Relaxed structures: I4/mmm Rb2HgO2(110) on Pnna BiNbO4(010)

2 cells of Rb2HgO2(110) on 3 of BiNbO4(010), with [1-10] along [100]; the film is strained by +4.8% and −1.7% in the plane and −1.9% along its normal. The learned potential PET-MAD placed the film on the substrate, for up to three pairs of terminations. DFT then relaxed up to 6 Å on each side of the interface, with the rest of the substrate held and the rest of the film rigid, and the same atoms of each slab alone.

The interface (24 Bi, 14 Hg, 24 Nb, 124 O and 28 Rb atoms), relaxed in r2SCAN+rVV10:
214
Lattice="0 5.6805 0 -14.9394 0 0 0 0 56" pbc="T T F"
Bi -11.36 4.158 7.138
Bi -6.38 4.158 7.138
Bi -1.4 4.158 7.138
O -10.572 2.336 7.714
O -5.592 2.336 7.714
O -0.612 2.336 7.714
O -14.647 5.044 7.858
O -9.667 5.044 7.858
O -4.688 5.044 7.858
O -12.475 0.698 8.917
O -7.495 0.698 8.917
O -2.515 0.698 8.917
O -12.353 3.715 8.934
O -7.373 3.715 8.934
O -2.394 3.715 8.934
Nb -11.232 1.892 9.483
Nb -6.252 1.892 9.483
Nb -1.273 1.892 9.483
Nb -13.825 4.854 9.597
Nb -8.845 4.854 9.597
Nb -3.865 4.854 9.597
O -14.871 3.488 10.237
O -9.892 3.488 10.237
O -4.912 3.488 10.237
O -9.975 0.695 10.266
O -4.995 0.695 10.266
O -0.015 0.695 10.266
O -12.05 2.359 11.253
O -7.07 2.359 11.253
O -2.09 2.359 11.253
O -12.903 5.189 11.354
O -7.924 5.189 11.354
O -2.944 5.189 11.354
Bi -13.57 1.42 12.447
Bi -8.591 1.42 12.447
Bi -3.611 1.42 12.447
Bi -11.329 4.26 12.447
Bi -6.349 4.26 12.447
Bi -1.369 4.26 12.447
O -12.032 0.469 13.601
O -7.052 0.469 13.601
O -2.073 0.469 13.601
O -12.867 3.31 13.601
O -7.887 3.31 13.601
O -2.907 3.31 13.601
O -14.915 2.041 14.695
O -9.935 2.041 14.695
O -4.955 2.041 14.695
O -9.984 4.881 14.695
O -5.005 4.881 14.695
O -0.025 4.881 14.695
Nb -11.204 0.859 15.365
Nb -6.225 0.859 15.365
Nb -1.245 0.859 15.365
Nb -13.694 3.699 15.365
Nb -8.715 3.699 15.365
Nb -3.735 3.699 15.365
O -12.474 2.041 16.035
O -7.495 2.041 16.035
O -2.515 2.041 16.035
O -12.425 4.881 16.035
O -7.445 4.881 16.035
O -2.465 4.881 16.035
O -10.377 0.469 17.129
O -5.397 0.469 17.129
O -0.417 0.469 17.129
O -14.522 3.31 17.129
O -9.542 3.31 17.129
O -4.563 3.31 17.129
Bi -13.818 1.42 18.283
Bi -8.839 1.42 18.283
Bi -3.859 1.42 18.283
Bi -11.081 4.26 18.283
Bi -6.101 4.26 18.283
Bi -1.121 4.26 18.283
O -10.377 2.371 19.437
O -5.397 2.371 19.437
O -0.417 2.371 19.437
O -14.522 5.211 19.437
O -9.542 5.211 19.437
O -4.563 5.211 19.437
O -12.474 0.799 20.532
O -7.495 0.799 20.532
O -2.515 0.799 20.532
O -12.425 3.639 20.532
O -7.445 3.639 20.532
O -2.465 3.639 20.532
Nb -11.204 1.981 21.201
Nb -6.225 1.981 21.201
Nb -1.245 1.981 21.201
Nb -13.694 4.821 21.201
Nb -8.715 4.821 21.201
Nb -3.735 4.821 21.201
O -14.915 0.799 21.871
O -9.935 0.799 21.871
O -4.955 0.799 21.871
O -9.984 3.639 21.871
O -5.005 3.639 21.871
O -0.025 3.639 21.871
O -12.032 2.371 22.966
O -7.052 2.371 22.966
O -2.073 2.371 22.966
O -12.867 5.211 22.966
O -7.887 5.211 22.966
O -2.907 5.211 22.966
Bi -13.57 1.42 24.12
Bi -8.591 1.42 24.12
Bi -3.611 1.42 24.12
Bi -11.329 4.26 24.12
Bi -6.349 4.26 24.12
Bi -1.369 4.26 24.12
O -11.937 0.52 25.191
O -7.004 0.497 25.216
O -2.007 0.492 25.238
O -12.934 3.373 25.273
O -7.927 3.368 25.297
O -2.923 3.353 25.31
O -9.738 1.822 26.439
O -4.833 1.884 26.364
O -10.206 4.611 26.45
O -5.228 4.66 26.428
O -14.749 1.808 26.455
O -0.289 4.575 26.509
Nb -1.107 0.637 27.026
Nb -11.063 0.676 26.973
Nb -6.147 0.748 27.013
Nb -13.677 3.599 27.128
Nb -8.686 3.637 27.14
Nb -3.795 3.634 27.12
O -12.307 2.063 27.529
O -2.404 2.015 27.591
O -7.353 2.098 27.597
O -12.709 5.088 27.623
O -7.733 5.106 27.693
O -2.796 5.127 27.769
O -5.396 0.448 28.776
O -4.351 3.052 28.822
O -10.489 0.441 28.851
O -0.488 0.483 28.885
O -14.182 3.099 28.929
O -9.307 3.13 28.928
Bi -3.478 1.1 29.207
Bi -13.439 1.13 29.267
Bi -8.647 1.194 29.4
Rb -14.195 4.161 31.52
O -9.327 1.342 31.643
Rb -8.64 4.134 31.645
O -13.306 1.436 31.739
Rb -6.074 1.328 31.792
Hg -11.312 1.399 31.763
Rb -1.295 1.282 31.927
Hg -3.923 4.131 31.951
O -1.95 4.091 31.973
O -5.896 4.175 32.031
O -9.38 4.097 34.5
O -13.333 4.24 34.506
Hg -11.358 4.169 34.489
Rb -8.768 1.273 34.576
Rb -13.829 1.381 34.625
O -5.819 1.371 34.648
Hg -3.84 1.311 34.668
O -1.86 1.251 34.674
Rb -1.33 4.112 34.676
Rb -6.401 4.195 34.697
O -13.269 1.586 37.449
O -5.8 4.426 37.449
O -9.342 1.062 37.453
Rb -1.322 1.221 37.452
Hg -11.305 1.331 37.453
Rb -6.346 1.426 37.453
O -1.872 3.902 37.453
Rb -8.792 4.061 37.452
Hg -3.835 4.171 37.453
Rb -13.815 4.266 37.453
O -1.872 1.062 40.288
Rb -8.792 1.221 40.286
Hg -3.835 1.331 40.287
Rb -13.815 1.426 40.288
O -5.8 1.586 40.283
O -9.342 3.902 40.288
Rb -1.322 4.061 40.286
Hg -11.305 4.171 40.287
Rb -6.346 4.266 40.288
O -13.269 4.426 40.283
O -9.342 1.062 43.122
Rb -1.322 1.221 43.121
Hg -11.305 1.331 43.122
Rb -6.346 1.426 43.122
O -13.269 1.586 43.118
O -1.872 3.902 43.122
Rb -8.792 4.061 43.121
Hg -3.835 4.171 43.122
Rb -13.815 4.266 43.122
O -5.8 4.426 43.118
Rb -8.788 1.276 45.945
Rb -13.815 1.381 45.947
Rb -1.318 4.117 45.945
Rb -6.345 4.222 45.947
Hg -3.833 1.332 46.011
O -1.849 1.267 46.011
O -5.814 1.391 46.011
O -9.319 4.108 46.011
O -13.283 4.231 46.011
Hg -11.302 4.172 46.011
Hg -11.299 1.331 48.76
O -9.319 1.303 48.751
Rb -1.272 1.308 48.832
O -13.279 1.354 48.751
Rb -6.392 1.35 48.836
Rb -8.742 4.149 48.832
O -1.849 4.144 48.751
Rb -13.862 4.191 48.836
O -5.809 4.194 48.751
Hg -3.83 4.172 48.76

The strained slab of I4/mmm Rb2HgO2(110) alone (14 Hg, 28 O and 28 Rb atoms), relaxed in r2SCAN+rVV10:
70
Lattice="0 5.6805 0 -14.9394 0 0 0 0 30.24" pbc="T T F"
Hg -11.317 1.333 6.645
Rb -1.282 1.31 6.571
Rb -6.406 1.35 6.573
Rb -13.875 4.19 6.573
Rb -8.752 4.15 6.571
Hg -3.847 4.173 6.645
O -9.337 1.299 6.654
O -13.298 1.358 6.652
O -1.868 4.14 6.654
O -5.828 4.198 6.652
Hg -3.844 1.331 9.397
O -1.863 1.26 9.397
O -5.825 1.396 9.395
O -9.333 4.1 9.397
O -13.295 4.236 9.395
Hg -11.313 4.172 9.397
Rb -8.801 1.276 9.459
Rb -13.827 1.381 9.459
Rb -1.331 4.116 9.459
Rb -6.358 4.221 9.459
O -9.348 1.06 12.286
Rb -1.328 1.22 12.284
Hg -11.31 1.33 12.286
Rb -6.351 1.425 12.286
O -13.275 1.585 12.281
O -1.878 3.901 12.286
Rb -8.798 4.061 12.284
Hg -3.841 4.17 12.286
Rb -13.821 4.266 12.286
O -5.805 4.425 12.281
O -1.878 1.06 15.12
Rb -8.798 1.22 15.119
Hg -3.841 1.33 15.12
Rb -13.821 1.425 15.12
O -5.805 1.585 15.116
O -9.348 3.901 15.12
Rb -1.328 4.061 15.119
Hg -11.31 4.17 15.12
Rb -6.351 4.266 15.12
O -13.275 4.425 15.116
O -9.348 1.06 17.955
Rb -1.328 1.22 17.953
Hg -11.31 1.33 17.954
Rb -6.351 1.425 17.955
O -13.275 1.585 17.951
O -1.878 3.901 17.955
Rb -8.798 4.061 17.953
Hg -3.841 4.17 17.954
Rb -13.821 4.266 17.955
O -5.805 4.425 17.951
Rb -8.793 1.275 20.777
Hg -3.838 1.331 20.843
O -1.855 1.266 20.844
Rb -13.821 1.38 20.78
O -5.819 1.39 20.844
O -9.325 4.107 20.844
Rb -1.324 4.115 20.777
O -13.289 4.23 20.844
Hg -11.308 4.171 20.843
Rb -6.351 4.221 20.78
Hg -11.305 1.33 23.593
O -9.325 1.302 23.584
O -13.285 1.353 23.583
O -1.855 4.143 23.584
O -5.815 4.193 23.583
Hg -3.835 4.171 23.593
Rb -6.398 1.349 23.669
Rb -1.278 1.307 23.665
Rb -8.748 4.147 23.665
Rb -13.868 4.189 23.669
